Relaxed structures: Pm-3n Mo3Ge(111) on P63/mmc Ru(0001)

1 cell of Mo3Ge(111) on 7 of Ru(0001), with [10-1] along [5-4-10]; the film is strained by +2.4% and +2.4% in the plane and −1.8% along its normal. The learned potential PET-MAD placed the film on the substrate, for up to three pairs of terminations. DFT then relaxed up to 6 Å on each side of the interface, with the rest of the substrate held and the rest of the film rigid, and the same atoms of each slab alone.

The interface (9 Ge, 27 Mo and 42 Ru atoms), relaxed in r2SCAN+rVV10:
78
Lattice="-1.3496 7.0126 0 -5.3983 -4.6751 0 0 0 38.4" pbc="T T F"
Ru -5.397 -3.118 7.206
Ru -4.048 -0.78 7.206
Ru -1.349 -0.78 7.206
Ru -5.397 1.557 7.206
Ru -2.698 1.557 7.206
Ru -4.048 3.895 7.206
Ru -1.349 3.895 7.206
Ru -5.398 -1.558 9.258
Ru -2.699 -1.558 9.258
Ru -4.049 0.779 9.258
Ru -1.349 0.78 9.258
Ru -5.398 3.117 9.258
Ru -2.699 3.117 9.258
Ru -1.349 5.455 9.258
Ru -5.399 -3.118 11.409
Ru -4.049 -0.78 11.409
Ru -1.35 -0.78 11.409
Ru -5.399 1.557 11.409
Ru -2.7 1.557 11.409
Ru -4.049 3.895 11.409
Ru -1.35 3.895 11.409
Ru -5.406 -1.555 13.545
Ru -2.704 -1.564 13.546
Ru -4.046 0.78 13.546
Ru -1.353 0.777 13.55
Ru -5.403 3.117 13.549
Ru -2.703 3.116 13.526
Ru -1.353 5.454 13.55
Ru -4.05 -0.78 15.636
Ru -5.405 -3.116 15.674
Ru -1.353 -0.782 15.674
Ru -5.399 1.561 15.671
Ru -2.706 1.587 15.676
Ru -4.026 3.887 15.676
Ru -1.373 3.88 15.677
Ru -2.753 -1.595 17.755
Ru -5.409 -1.492 17.755
Ru -3.994 0.756 17.754
Ru -1.393 0.801 17.759
Ru -5.365 3.14 17.756
Ru -1.351 5.413 17.76
Ru -2.704 3.115 17.887
Mo -5.51 -2.983 19.758
Mo -1.405 -0.936 19.759
Mo -5.231 1.597 19.761
Ge -4.049 -0.774 20.085
Mo -2.378 1.395 20.799
Mo -4.355 3.708 20.795
Mo -1.365 4.263 20.796
Ge -0.001 0.005 21.786
Mo -5.391 -1.929 22.309
Mo -2.379 -1.361 22.311
Mo -4.378 0.964 22.309
Ge -2.699 3.119 22.924
Mo -1.708 0.601 23.725
Mo -5.376 3.522 23.725
Mo -1.016 5.236 23.725
Ge -4.05 -0.775 24.414
Mo -4.05 1.95 25.083
Mo -1.013 2.537 25.084
Mo -3.037 4.873 25.083
Ge -0.002 0.003 25.782
Mo -3.717 -2.552 26.48
Mo -5.753 -0.174 26.481
Mo -2.679 0.399 26.48
Ge -2.703 3.118 27.215
Mo -5.723 -2.929 27.882
Mo -1.35 -1.148 27.884
Mo -5.076 1.748 27.886
Ge -4.051 -0.778 28.442
Mo -2.418 1.308 29.31
Mo -4.41 3.784 29.312
Mo -1.275 4.267 29.311
Ge -0.002 0 29.977
Mo -5.283 -1.958 30.478
Mo -2.41 -1.251 30.481
Mo -4.45 0.871 30.479
Ge -2.704 3.122 31.216

The strained slab of Pm-3n Mo3Ge(111) alone (9 Ge and 27 Mo atoms), relaxed in r2SCAN+rVV10:
36
Lattice="-1.3496 7.0126 0 -5.3983 -4.6751 0 0 0 25.6" pbc="T T F"
Mo -5.564 -2.958 7.086
Mo -1.431 -0.979 7.084
Mo -5.205 1.616 7.081
Ge -4.067 -0.773 7.418
Mo -2.279 1.389 8.136
Mo -4.443 3.608 8.135
Mo -1.434 4.381 8.137
Ge -0.018 0.008 9.091
Mo -5.391 -1.91 9.596
Mo -2.421 -1.352 9.6
Mo -4.392 0.944 9.601
Ge -2.715 3.122 10.243
Mo -4.046 -3.469 11.023
Mo -1.743 0.589 11.023
Mo -1.017 5.233 11.026
Ge -4.069 -0.773 11.724
Mo -4.069 1.953 12.389
Mo -1.032 2.54 12.39
Mo -3.056 4.876 12.388
Ge -0.02 0.006 13.088
Mo -3.736 -2.549 13.786
Mo -5.771 -0.171 13.787
Mo -2.697 0.402 13.786
Ge -2.721 3.121 14.521
Mo -1.369 -1.145 15.189
Mo -0.343 1.749 15.188
Mo -5.095 1.751 15.192
Ge -4.069 -0.775 15.748
Mo -2.436 1.311 16.616
Mo -4.429 3.787 16.618
Mo -1.294 4.27 16.617
Ge -0.021 0.003 17.283
Mo -5.301 -1.955 17.783
Mo -2.429 -1.248 17.787
Mo -4.468 0.874 17.785
Ge -2.722 3.125 18.521

The interface (9 Ge, 27 Mo and 42 Ru atoms), relaxed in r2SCAN+rVV10:
78
Lattice="-1.3496 7.0126 0 -5.3983 -4.6751 0 0 0 38.4" pbc="T T F"
Ru -5.397 -3.118 7.428
Ru -4.048 -0.78 7.428
Ru -1.349 -0.78 7.428
Ru -5.397 1.557 7.428
Ru -2.698 1.557 7.428
Ru -4.048 3.895 7.428
Ru -1.349 3.895 7.428
Ru -5.398 -1.558 9.48
Ru -2.699 -1.558 9.48
Ru -4.049 0.779 9.48
Ru -1.349 0.78 9.48
Ru -5.398 3.117 9.48
Ru -2.699 3.117 9.48
Ru -1.349 5.455 9.48
Ru -5.399 -3.118 11.631
Ru -4.049 -0.78 11.631
Ru -1.35 -0.78 11.631
Ru -5.399 1.557 11.631
Ru -2.7 1.557 11.631
Ru -4.049 3.895 11.631
Ru -1.35 3.895 11.631
Ru -5.398 -1.56 13.762
Ru -2.702 -1.566 13.77
Ru -4.054 0.781 13.764
Ru -1.351 0.777 13.791
Ru -5.396 3.12 13.77
Ru -2.708 3.119 13.769
Ru -1.354 5.449 13.762
Ru -5.392 -3.104 15.905
Ru -4.043 -0.773 15.855
Ru -1.34 -0.796 15.904
Ru -5.411 1.561 15.853
Ru -2.717 1.555 15.904
Ru -4.05 3.894 15.948
Ru -1.348 3.883 15.857
Ru -5.384 -1.498 17.97
Ru -2.708 -1.465 18.005
Ru -4.112 0.763 17.97
Ru -1.35 0.779 18.016
Ru -5.478 3.062 18.006
Ru -2.619 3.076 18.005
Ru -1.305 5.407 17.972
Ge -4.054 3.897 19.801
Mo -5.624 -2.677 20.164
Mo -2.981 1.138 20.164
Mo -2.21 6.2 20.165
Ge -5.405 -0.005 20.577
Mo -3.007 -1.287 21.545
Mo -5.488 2.714 21.542
Mo -2.313 3.235 21.54
Ge -1.352 0.776 22.305
Mo -5.074 -1.721 22.903
Mo -4.079 1.14 22.9
Mo -1.655 5.243 22.899
Ge -4.053 3.891 23.563
Mo -2.704 -0.397 24.32
Mo -6.415 2.526 24.321
Mo -1.693 2.529 24.319
Ge -5.402 -0.004 24.997
Mo -4.391 -2.537 25.696
Mo -3.717 2.138 25.697
Mo -2.703 5.061 25.697
Ge -1.354 0.775 26.396
Mo -3.683 -0.6 27.085
Mo -5.75 1.783 27.085
Mo -1.379 3.479 27.084
Ge -4.051 3.892 27.831
Mo -5.409 -2.738 28.506
Mo -3.03 1.356 28.508
Mo -2.37 6.041 28.508
Ge -5.401 -0.005 28.971
Mo -3.112 -1.349 29.91
Mo -5.385 2.653 29.908
Mo -2.313 3.359 29.91
Ge -1.346 0.779 30.625
Mo -5.241 -1.647 31.009
Mo -4.058 0.957 31.002
Mo -1.504 5.343 31.007

The strained slab of Pm-3n Mo3Ge(111) alone (9 Ge and 27 Mo atoms), relaxed in r2SCAN+rVV10:
36
Lattice="-1.3496 7.0126 0 -5.3983 -4.6751 0 0 0 25.6" pbc="T T F"
Ge -4.053 3.881 7.056
Mo -5.476 -2.687 7.817
Mo -3.039 1.245 7.819
Mo -2.277 6.068 7.817
Ge -5.401 -0.014 8.296
Mo -2.957 -1.331 8.986
Mo -5.481 2.762 8.987
Mo -2.368 3.2 8.985
Ge -1.348 0.764 9.813
Mo -5.081 -1.747 10.409
Mo -4.058 1.124 10.406
Mo -1.664 5.245 10.406
Ge -4.053 3.88 11.077
Mo -2.716 -0.412 11.822
Mo -6.403 2.501 11.825
Mo -1.686 2.533 11.823
Ge -5.399 -0.017 12.511
Mo -4.388 -2.55 13.21
Mo -3.714 2.126 13.211
Mo -2.7 5.048 13.21
Ge -1.351 0.763 13.909
Mo -3.679 -0.612 14.598
Mo -5.747 1.77 14.599
Mo -1.376 3.466 14.597
Ge -4.048 3.88 15.344
Mo -5.406 -2.751 16.019
Mo -3.027 1.344 16.021
Mo -2.367 6.028 16.022
Ge -5.397 -0.017 16.484
Mo -3.109 -1.361 17.424
Mo -5.382 2.641 17.422
Mo -2.31 3.346 17.423
Ge -1.343 0.766 18.139
Mo -5.238 -1.659 18.523
Mo -4.055 0.944 18.516
Mo -1.502 5.33 18.521
